Relaxed structures: GaAs/GaP on GaAs0.125P0.875(001)

Each layer is strained to the substrate's lattice, and an alloy is one quasirandom cell.

A superlattice of the two layers (As6Ga12P6), relaxed in r2SCAN:
24
Lattice="3.8622 0 0 0 3.8622 0 0 0 33.6744" pbc="T T T"
Ga 0 0 0.702
As 1.931 0 2.156
Ga 1.931 1.931 3.607
As 0 1.931 5.061
Ga 0 0 6.514
As 1.931 0 7.967
Ga 1.931 1.931 9.42
As 0 1.931 10.873
Ga 0 0 12.326
As 1.931 0 13.779
Ga 1.931 1.931 15.232
As 0 1.931 16.683
Ga 0 0 18.137
P 1.931 0 19.489
Ga 1.931 1.931 20.844
P 0 1.931 22.196
Ga 0 0 23.549
P 1.931 0 24.901
Ga 1.931 1.931 26.254
P 0 1.931 27.608
Ga 0 0 28.961
P 1.931 0 30.315
Ga 1.931 1.931 31.668
P 0 1.931 33.024
